Relaxed structures from a DFT study of a free-standing 0.62 nm thick (111) film of NiSi2 (Fm-3m); 6 atomic layers, both faces Si-terminated and cut 0.78 Å above the next Ni layer, with 8 F atoms/nm² adsorbed in an ordered layer on the top face

They can include metastable forms, forms that only their symmetry keeps from distorting, and reference structures, such as a clean host or a free molecule. Many lattices were held, and may come from another functional.

A film (1 F, 2 Ni and 4 Si atoms), relaxed in PBEsol:
7
Lattice="3.8064 0 0 1.9032 3.2965 0 0 0 19.7" pbc="T T F"
Si 1.999 3.225 7.481
Ni 3.902 2.126 8.169
Si 1.999 1.027 8.948
Si 3.902 2.126 10.597
Ni 1.999 1.027 11.223
Si 1.999 3.225 12.156
F 1.999 3.225 13.766

A film (1 F, 2 Ni and 4 Si atoms), relaxed in r2SCAN:
7
Lattice="3.8064 0 0 1.9032 3.2965 0 0 0 19.7" pbc="T T F"
Si 1.999 3.225 7.481
Ni 3.902 2.126 8.172
Si 1.999 1.027 8.945
Si 3.902 2.126 10.611
Ni 1.999 1.027 11.219
Si 1.999 3.225 12.156
F 1.999 3.225 13.756
